Relaxed point defects in Sr3Al2O5Cu2Se2 (I4/mmm)

Each is one defect in a periodic cell, named by the atoms that it adds and removes. Nearby atoms may have rearranged, and its site needn't be the most stable one. Unless it was free, the lattice is the bulk crystal's, which may come from another functional.

Al in place of one Se atom (Al19Cu18O45Se17Sr27, charge +2, atomic moments summing to 0.5 μB), relaxed in r2SCAN:
126
Lattice="11.4686 0 0 0 11.4686 0 5.7343 5.7343 13.7523" pbc="T T T"
O 11.469 11.469 0.005
Al 3.833 3.832 1.76
Al 7.636 3.832 1.76
Al 11.469 3.831 1.76
Al 3.833 7.636 1.76
Al 7.636 7.636 1.76
Al 11.469 7.637 1.76
Al 3.831 11.468 1.76
Al 7.638 11.468 1.761
Al 11.469 11.468 1.782
O 3.832 1.914 2.058
O 7.638 1.914 2.058
O 11.469 1.921 2.069
O 1.914 3.831 2.058
O 5.735 3.824 2.061
O 9.555 3.831 2.058
O 3.825 5.734 2.061
O 7.646 5.735 2.06
O 11.469 5.734 2.094
O 1.914 7.637 2.058
O 5.735 7.645 2.06
O 9.556 7.638 2.058
O 11.469 9.548 2.069
O 3.832 9.555 2.057
O 7.639 9.555 2.058
O 1.921 11.468 2.069
O 5.735 11.469 2.094
O 9.549 11.469 2.069
Sr 1.938 1.937 3.637
Sr 9.531 1.937 3.637
Sr 1.938 9.531 3.637
Sr 9.532 9.532 3.638
Sr 5.735 1.921 3.692
Sr 1.921 5.735 3.692
Sr 5.736 5.736 3.695
Sr 9.548 5.735 3.692
Sr 5.736 9.548 3.692
Se 11.47 3.743 5.347
Se 3.827 3.828 5.272
Se 7.646 3.828 5.272
Se 3.828 7.646 5.272
Se 7.647 7.647 5.272
Se 11.471 7.725 5.346
Se 3.743 11.47 5.347
Se 7.724 11.471 5.346
Al 11.469 11.468 5.541
Cu 11.466 5.735 6.844
Cu 5.735 11.466 6.843
Cu 5.736 3.842 6.867
Cu 9.514 3.875 6.87
Cu 13.425 3.874 6.869
Cu 3.842 5.736 6.867
Cu 7.624 5.737 6.868
Cu 5.737 7.623 6.868
Cu 9.515 7.589 6.87
Cu 13.425 7.588 6.87
Cu 3.876 9.514 6.87
Cu 7.59 9.516 6.87
Cu 3.875 13.426 6.869
Cu 7.589 13.426 6.869
Cu 11.47 9.556 6.958
Cu 9.556 11.47 6.957
Cu 13.38 11.464 6.961
Cu 11.465 13.38 6.96
Se 9.542 9.541 8.431
Se 13.393 9.538 8.434
Se 9.538 13.393 8.435
Se 13.392 13.392 8.433
Se 5.732 5.731 8.455
Se 9.558 5.732 8.456
Se 13.374 5.731 8.455
Se 5.732 9.557 8.456
Se 5.732 13.373 8.454
Sr 7.635 7.635 10.047
Sr 15.302 7.634 10.049
Sr 7.635 15.301 10.049
Sr 15.3 15.3 10.049
Sr 11.467 7.638 10.057
Sr 7.638 11.468 10.057
Sr 11.468 11.468 10.061
Sr 15.298 11.468 10.058
Sr 11.467 15.298 10.058
O 7.644 5.734 11.682
O 11.468 5.734 11.67
O 15.292 5.734 11.682
O 5.734 7.644 11.682
O 9.554 7.645 11.664
O 13.381 7.645 11.665
O 7.645 9.555 11.664
O 11.468 9.556 11.663
O 15.291 9.555 11.665
O 5.734 11.468 11.67
O 9.556 11.468 11.663
O 13.379 11.468 11.664
O 7.645 13.381 11.665
O 11.468 13.38 11.664
O 15.291 13.381 11.665
O 5.734 15.292 11.682
O 9.554 15.292 11.665
O 13.381 15.291 11.665
Al 5.734 5.734 11.982
Al 9.558 5.734 11.967
Al 13.378 5.734 11.968
Al 5.734 9.558 11.967
Al 9.555 9.555 11.964
Al 13.381 9.555 11.965
Al 5.734 13.379 11.968
Al 9.555 13.381 11.964
Al 13.381 13.381 11.965
O 9.568 5.735 13.742
O 13.37 5.734 13.742
Sr 7.646 7.646 13.73
Sr 15.291 7.646 13.729
Sr 11.469 7.651 13.738
O 5.735 9.567 13.742
O 9.559 9.559 13.738
O 13.378 9.559 13.738
Sr 7.651 11.468 13.738
Sr 11.469 11.468 13.735
Sr 15.287 11.468 13.738
O 5.734 13.37 13.742
O 9.559 13.378 13.738
O 13.378 13.378 13.738
Sr 7.646 15.291 13.729
Sr 11.468 15.287 13.737
Sr 15.292 15.291 13.729

Al in place of one Se atom (Al19Cu18O45Se17Sr27, charge -2, atomic moments summing to 0.5 μB), loosely relaxed in r2SCAN:
126
Lattice="11.4686 0 0 0 11.4686 0 5.7343 5.7343 13.7523" pbc="T T T"
Sr 9.573 1.895 0.044
Sr 1.896 9.572 0.043
Sr 1.897 1.897 0.051
Sr 9.572 9.572 0.05
O 11.469 11.469 0.071
Al 3.83 3.83 1.769
Al 7.64 3.828 1.773
Al 11.467 3.843 1.774
Al 3.83 7.639 1.773
Al 7.639 7.637 1.768
Al 11.47 7.627 1.772
Al 3.844 11.467 1.774
Al 7.628 11.469 1.772
Al 11.47 11.469 1.93
O 3.841 1.925 2.05
O 11.469 1.971 2.016
O 1.925 3.839 2.049
O 9.543 7.628 2.049
O 7.63 9.543 2.049
O 11.471 9.499 2.016
O 1.972 11.468 2.016
O 9.5 11.469 2.016
O 7.632 1.925 2.061
O 5.735 3.833 2.07
O 9.543 3.837 2.061
O 3.835 5.734 2.071
O 7.635 5.734 2.07
O 11.47 5.735 2.092
O 1.926 7.631 2.06
O 5.735 7.634 2.071
O 3.839 9.543 2.06
O 5.736 11.469 2.092
Sr 1.905 1.904 3.723
Sr 5.732 1.922 3.721
Sr 9.572 1.898 3.716
Sr 1.923 5.731 3.72
Sr 5.735 5.734 3.717
Sr 9.549 5.738 3.72
Sr 5.738 9.548 3.719
Sr 1.898 9.571 3.715
Sr 9.566 9.563 3.722
Al 11.468 11.468 5.227
Se 3.821 3.822 5.317
Se 7.653 3.823 5.309
Se 11.466 3.87 5.285
Se 11.473 7.592 5.283
Se 3.823 7.652 5.308
Se 7.654 7.655 5.32
Se 3.869 11.467 5.285
Se 7.593 11.474 5.281
Cu 11.387 9.645 6.721
Cu 9.645 11.39 6.722
Cu 13.291 11.552 6.727
Cu 11.551 13.291 6.727
Cu 5.741 3.811 6.879
Cu 9.597 3.777 6.888
Cu 13.354 3.785 6.902
Cu 3.812 5.741 6.879
Cu 7.652 5.731 6.88
Cu 11.466 5.733 6.886
Cu 5.731 7.651 6.88
Cu 9.586 7.68 6.905
Cu 13.343 7.685 6.886
Cu 3.777 9.597 6.887
Cu 7.682 9.587 6.904
Cu 5.734 11.464 6.886
Cu 7.687 13.343 6.887
Cu 3.787 13.354 6.902
Se 5.73 5.729 8.468
Se 9.545 5.722 8.463
Se 13.385 5.738 8.462
Se 5.722 9.544 8.462
Se 13.374 9.557 8.472
Se 5.74 13.384 8.462
Se 9.559 13.373 8.473
Se 9.52 9.517 8.568
Se 13.429 13.425 8.574
Sr 11.465 7.644 10.02
Sr 7.646 11.465 10.02
Sr 11.467 11.466 9.97
Sr 15.289 11.469 10.021
Sr 11.469 15.289 10.021
Sr 7.634 7.632 10.065
Sr 15.29 7.646 10.052
Sr 7.646 15.29 10.051
Sr 15.303 15.302 10.065
O 7.643 5.73 11.718
O 11.469 5.733 11.657
O 15.295 5.737 11.718
O 5.73 7.642 11.718
O 9.557 7.635 11.696
O 13.377 7.642 11.682
O 7.636 9.557 11.696
O 11.47 9.555 11.674
O 15.294 9.558 11.683
O 5.733 11.467 11.656
O 9.555 11.469 11.673
O 13.379 11.464 11.673
O 7.642 13.377 11.682
O 11.466 13.379 11.672
O 15.3 13.379 11.696
O 5.737 15.294 11.718
O 9.559 15.293 11.683
O 13.379 15.299 11.696
Al 5.735 5.735 12.039
Al 9.564 5.733 11.978
Al 13.373 5.735 11.976
Al 5.733 9.563 11.978
Al 9.552 9.551 11.957
Al 13.381 9.554 11.964
Al 5.735 13.373 11.976
Al 9.555 13.38 11.964
Al 13.384 13.383 11.955
O 13.33 5.741 13.747
Sr 11.467 7.654 13.743
O 9.57 9.569 13.742
O 13.372 9.564 13.746
O 17.195 9.607 13.749
Sr 7.655 11.466 13.743
Sr 11.468 11.468 13.712
Sr 15.282 11.471 13.742
O 5.741 13.33 13.747
O 9.566 13.371 13.746
O 13.367 13.366 13.74
Sr 11.472 15.281 13.743
O 9.607 17.195 13.749

Al in place of one Sr atom (Al19Cu18O45Se18Sr26, charge +1), loosely relaxed in r2SCAN:
126
Lattice="11.4686 0 0 0 11.4686 0 5.7343 5.7343 13.7523" pbc="T T T"
Sr 5.734 1.889 0.045
Sr 1.889 5.734 0.044
Sr 9.578 5.735 0.044
Sr 5.734 9.579 0.044
Sr 5.734 5.734 0.33
Al 3.807 3.807 1.781
Al 7.661 3.806 1.78
Al 11.469 3.815 1.767
Al 3.807 7.661 1.78
Al 7.661 7.661 1.78
Al 11.469 7.653 1.767
Al 3.816 11.469 1.768
Al 7.654 11.468 1.768
Al 11.469 11.468 1.763
O 3.824 1.914 2.043
O 7.646 1.913 2.042
O 11.469 1.912 2.042
O 1.914 3.824 2.042
O 9.555 3.824 2.041
O 11.469 5.734 2.047
O 1.914 7.645 2.044
O 9.555 7.645 2.043
O 3.825 9.555 2.042
O 7.645 9.555 2.042
O 11.469 9.557 2.042
O 1.912 11.468 2.041
O 5.735 11.468 2.045
O 9.557 11.468 2.042
O 5.734 3.829 2.082
O 3.83 5.734 2.083
O 7.64 5.734 2.082
O 5.734 7.638 2.084
Sr 1.908 1.908 3.718
Sr 5.736 1.907 3.726
Sr 9.562 1.908 3.717
Sr 1.909 5.736 3.728
Sr 9.561 5.736 3.728
Sr 1.909 9.563 3.718
Sr 5.735 9.562 3.728
Sr 9.562 9.562 3.718
Sr 5.736 5.735 3.799
Se 3.816 3.818 5.293
Se 7.659 3.818 5.293
Se 11.473 3.827 5.276
Se 11.472 7.649 5.275
Se 3.817 7.659 5.295
Se 7.657 7.657 5.294
Se 3.826 11.471 5.278
Se 7.65 11.471 5.278
Se 11.471 11.472 5.252
Cu 5.738 3.813 6.869
Cu 9.569 3.782 6.898
Cu 13.376 3.786 6.897
Cu 3.814 5.737 6.869
Cu 7.65 5.736 6.869
Cu 11.466 5.738 6.859
Cu 5.737 7.649 6.869
Cu 9.567 7.684 6.9
Cu 13.376 7.688 6.899
Cu 3.783 9.568 6.898
Cu 7.686 9.566 6.9
Cu 11.469 9.569 6.853
Cu 5.739 11.465 6.86
Cu 9.57 11.469 6.854
Cu 13.373 11.47 6.855
Cu 3.786 13.377 6.898
Cu 7.689 13.376 6.9
Cu 11.471 13.374 6.855
Se 5.732 5.731 8.459
Se 9.555 5.73 8.452
Se 13.374 5.733 8.451
Se 5.733 9.557 8.451
Se 9.596 9.598 8.472
Se 13.34 9.599 8.474
Se 9.602 13.337 8.475
Se 13.34 13.34 8.471
Se 5.734 13.373 8.451
Sr 7.653 7.655 10.002
Sr 11.47 7.674 9.966
Sr 15.279 7.657 10.002
Sr 7.674 11.467 9.964
Sr 15.26 11.466 9.966
Sr 7.657 15.28 10.002
Sr 11.466 15.258 9.969
Sr 15.279 15.28 10.001
Al 11.467 11.465 11.084
O 11.468 9.703 11.548
O 9.704 11.467 11.547
O 13.23 11.467 11.546
O 11.468 13.23 11.546
O 11.468 5.735 11.642
O 5.733 11.466 11.642
O 7.667 5.734 11.661
O 15.268 5.733 11.661
O 5.732 7.666 11.66
O 9.597 7.673 11.683
O 13.338 7.673 11.684
O 7.673 9.597 11.682
O 15.263 9.597 11.683
O 7.673 13.338 11.682
O 15.263 13.338 11.682
O 5.733 15.267 11.66
O 9.598 15.263 11.683
O 13.338 15.263 11.683
Al 5.733 5.733 11.94
Al 9.583 5.734 11.955
Al 13.352 5.734 11.955
Al 9.516 9.517 11.959
Al 13.42 9.517 11.958
Al 5.733 9.581 11.954
Al 5.733 13.351 11.955
Al 9.517 13.42 11.959
Al 13.419 13.419 11.96
O 5.734 5.733 13.725
O 9.566 5.735 13.736
O 13.37 5.735 13.736
Sr 7.631 7.632 13.749
Sr 15.306 7.631 13.75
O 5.734 9.566 13.735
O 9.596 9.596 13.736
O 13.34 9.595 13.734
O 9.598 13.338 13.735
O 13.338 13.339 13.735
O 5.734 13.37 13.735
Sr 7.633 15.303 13.749
Sr 15.302 15.302 13.749

Al in place of one Cu atom (Al19Cu17O45Se18Sr27, charge +2), relaxed in r2SCAN:
126
Lattice="11.4686 0 0 0 11.4686 0 5.7343 5.7343 13.7523" pbc="T T T"
Sr 5.734 5.732 0.003
Sr 5.734 9.56 0.003
Al 3.827 3.83 1.761
Al 7.642 3.83 1.761
Al 11.469 3.824 1.757
Al 3.825 7.646 1.761
Al 7.644 7.646 1.762
Al 11.469 7.646 1.766
Al 3.827 11.462 1.761
Al 7.642 11.462 1.761
Al 11.469 11.468 1.757
O 3.828 1.912 2.046
O 7.642 1.912 2.046
O 5.735 7.646 2.048
O 11.469 1.912 2.074
O 1.908 3.827 2.071
O 5.735 3.829 2.055
O 9.562 3.827 2.071
O 3.822 5.738 2.058
O 7.648 5.738 2.058
O 11.47 5.73 2.082
O 1.909 7.646 2.058
O 9.561 7.646 2.059
O 3.822 9.555 2.058
O 7.648 9.555 2.058
O 11.469 9.564 2.082
O 1.908 11.466 2.07
O 5.735 11.463 2.054
O 9.562 11.466 2.071
Sr 1.944 1.913 3.641
Sr 9.526 1.913 3.641
Sr 5.736 1.912 3.676
Sr 1.926 5.749 3.681
Sr 5.736 5.745 3.689
Sr 9.544 5.749 3.681
Sr 1.925 9.545 3.68
Sr 5.735 9.548 3.689
Sr 9.544 9.545 3.682
Se 3.834 3.833 5.263
Se 7.639 3.832 5.26
Se 3.823 7.649 5.275
Se 7.652 7.647 5.273
Se 11.471 7.65 5.296
Se 3.83 11.462 5.261
Se 7.638 11.461 5.26
Se 11.469 3.792 5.381
Se 11.469 11.501 5.379
Cu 3.879 13.38 6.802
Cu 7.585 13.381 6.801
Cu 5.737 3.843 6.866
Cu 9.452 3.928 6.864
Cu 13.487 3.928 6.861
Cu 3.855 5.77 6.863
Cu 7.611 5.769 6.863
Cu 11.465 5.794 6.925
Cu 5.737 7.645 6.863
Cu 9.537 7.644 6.864
Cu 13.403 7.644 6.864
Cu 3.856 9.524 6.865
Cu 7.611 9.525 6.864
Cu 11.466 9.503 6.925
Cu 5.736 11.443 6.864
Cu 9.453 11.36 6.865
Cu 13.487 11.36 6.864
Al 11.468 13.38 6.859
Se 9.593 13.378 8.344
Se 13.344 13.379 8.344
Se 5.732 13.376 8.432
Se 5.731 5.734 8.452
Se 9.546 5.739 8.464
Se 13.387 5.74 8.463
Se 9.545 9.546 8.464
Se 13.386 9.545 8.463
Se 5.732 9.553 8.454
Sr 7.635 7.645 10.033
Sr 11.467 7.645 10.048
Sr 15.3 7.645 10.034
Sr 7.631 11.452 10.043
Sr 15.303 11.453 10.044
Sr 7.63 15.306 10.043
Sr 15.303 15.305 10.043
Sr 11.468 11.435 10.083
Sr 11.468 15.325 10.084
O 7.65 13.38 11.643
O 15.285 13.38 11.644
O 7.642 5.732 11.667
O 11.468 5.737 11.681
O 15.294 5.732 11.666
O 5.733 7.645 11.675
O 9.551 7.645 11.67
O 13.383 7.645 11.67
O 7.642 9.559 11.666
O 11.468 9.554 11.681
O 15.294 9.559 11.667
O 5.733 11.471 11.668
O 9.553 11.472 11.655
O 13.382 11.472 11.656
O 11.468 13.38 11.65
O 5.733 15.289 11.668
O 9.553 15.288 11.654
O 13.381 15.288 11.655
Al 5.734 5.737 11.965
Al 9.55 5.739 11.966
Al 13.386 5.739 11.967
Al 5.734 9.555 11.965
Al 9.549 9.553 11.967
Al 13.386 9.553 11.967
Al 5.733 13.38 11.961
Al 9.555 13.38 11.97
Al 13.38 13.38 11.97
O 5.734 5.732 13.741
Sr 7.649 7.646 13.723
Sr 11.468 7.646 13.739
Sr 15.288 7.646 13.722
O 5.735 9.56 13.741
O 9.55 9.566 13.74
O 13.387 9.566 13.74
Sr 7.646 11.468 13.739
Sr 15.291 11.468 13.739
O 5.734 13.381 13.739
O 9.555 13.38 13.738
O 13.383 13.38 13.739
Sr 7.646 15.293 13.739
Sr 15.291 15.293 13.739
O 9.55 17.194 13.74
O 13.388 17.195 13.74

Al in place of one Cu atom (Al19Cu17O45Se18Sr27, charge +1, atomic moments summing to 0.5 μB), relaxed in r2SCAN:
126
Lattice="11.4686 0 0 0 11.4686 0 5.7343 5.7343 13.7523" pbc="T T T"
O 0.012 3.811 -0.001
Al 7.63 7.659 1.748
Al 3.82 3.83 1.762
Al 7.629 3.823 1.757
Al 11.455 3.833 1.779
Al 3.82 7.654 1.765
Al 11.471 7.659 1.762
Al 3.821 11.466 1.764
Al 7.634 11.465 1.762
Al 11.466 11.472 1.757
O 9.533 3.831 2.026
O 7.625 5.745 2.031
O 11.46 5.755 2.04
O 9.549 7.668 2.032
O 3.819 1.913 2.053
O 7.627 1.907 2.052
O 11.46 1.908 2.066
O 1.91 3.833 2.065
O 5.723 3.827 2.067
O 3.819 5.741 2.055
O 1.912 7.66 2.066
O 5.725 7.656 2.051
O 3.815 9.564 2.065
O 7.636 9.562 2.057
O 11.468 9.571 2.088
O 1.906 11.473 2.072
O 5.725 11.467 2.059
O 9.555 11.466 2.061
Sr 9.513 1.918 3.644
Sr 9.509 5.78 3.645
Sr 1.924 1.927 3.668
Sr 5.72 1.912 3.69
Sr 5.724 5.748 3.69
Sr 1.91 5.76 3.68
Sr 1.915 9.567 3.7
Sr 5.726 9.556 3.696
Sr 9.542 9.558 3.684
Se 11.356 3.898 5.075
Se 3.801 3.828 5.296
Se 7.608 3.836 5.257
Se 3.821 7.654 5.276
Se 7.639 7.654 5.274
Se 11.463 7.679 5.289
Se 3.814 11.481 5.302
Se 7.63 11.462 5.257
Se 11.472 11.578 5.43
Cu 9.527 3.89 6.783
Cu 11.48 5.704 6.827
Cu 7.631 13.384 6.815
Cu 5.722 3.824 6.871
Cu 13.402 3.845 6.862
Cu 3.843 5.757 6.865
Cu 7.625 5.752 6.855
Cu 5.73 7.637 6.865
Cu 9.546 7.636 6.856
Cu 13.385 7.628 6.858
Cu 3.839 9.541 6.872
Cu 7.616 9.531 6.865
Cu 11.467 9.542 6.911
Cu 9.452 11.362 6.867
Cu 13.449 11.435 6.938
Cu 5.731 11.453 6.872
Cu 3.792 13.396 6.892
Al 11.679 13.592 6.863
Se 9.664 13.388 8.297
Se 9.565 5.72 8.425
Se 13.378 5.71 8.431
Se 5.768 13.368 8.436
Se 5.737 5.727 8.452
Se 5.737 9.544 8.454
Se 9.546 9.539 8.467
Se 13.389 9.519 8.465
Se 13.453 13.266 8.646
Sr 7.643 7.634 10.03
Sr 11.467 7.63 10.035
Sr 15.303 7.633 10.035
Sr 7.646 11.453 10.041
Sr 7.654 15.294 10.027
Sr 15.315 15.288 10.047
Sr 11.474 11.425 10.08
Sr 15.335 11.42 10.079
Sr 11.483 15.304 10.059
O 7.658 13.378 11.639
O 7.651 5.726 11.662
O 11.468 5.729 11.674
O 15.297 5.729 11.672
O 5.744 7.636 11.675
O 9.554 7.635 11.666
O 13.383 7.634 11.658
O 7.65 9.547 11.668
O 11.463 9.538 11.672
O 15.301 9.535 11.693
O 13.387 11.444 11.698
O 5.755 11.46 11.693
O 9.554 11.466 11.664
O 11.463 13.371 11.658
O 15.31 13.37 11.686
O 5.747 15.291 11.66
O 9.56 15.285 11.654
O 13.388 15.289 11.661
Al 13.389 13.367 11.946
Al 5.742 5.731 11.962
Al 9.553 5.733 11.964
Al 13.386 5.732 11.965
Al 5.747 9.541 11.977
Al 9.553 9.545 11.964
Al 13.38 9.539 11.969
Al 5.746 13.382 11.966
Al 9.559 13.377 11.97
O 13.379 5.731 13.739
Sr 7.645 7.646 13.744
Sr 11.463 7.641 13.739
Sr 15.291 7.647 13.735
O 13.358 9.535 13.739
O 9.554 9.556 13.739
Sr 7.642 11.465 13.748
Sr 11.47 11.468 13.742
Sr 15.289 11.467 13.737
O 5.759 13.406 13.74
O 9.55 13.387 13.741
O 13.368 13.392 13.725
Sr 7.649 15.295 13.739
Sr 11.469 15.291 13.734
Sr 15.288 15.288 13.73
O 5.741 17.195 13.738
O 9.549 17.196 13.74
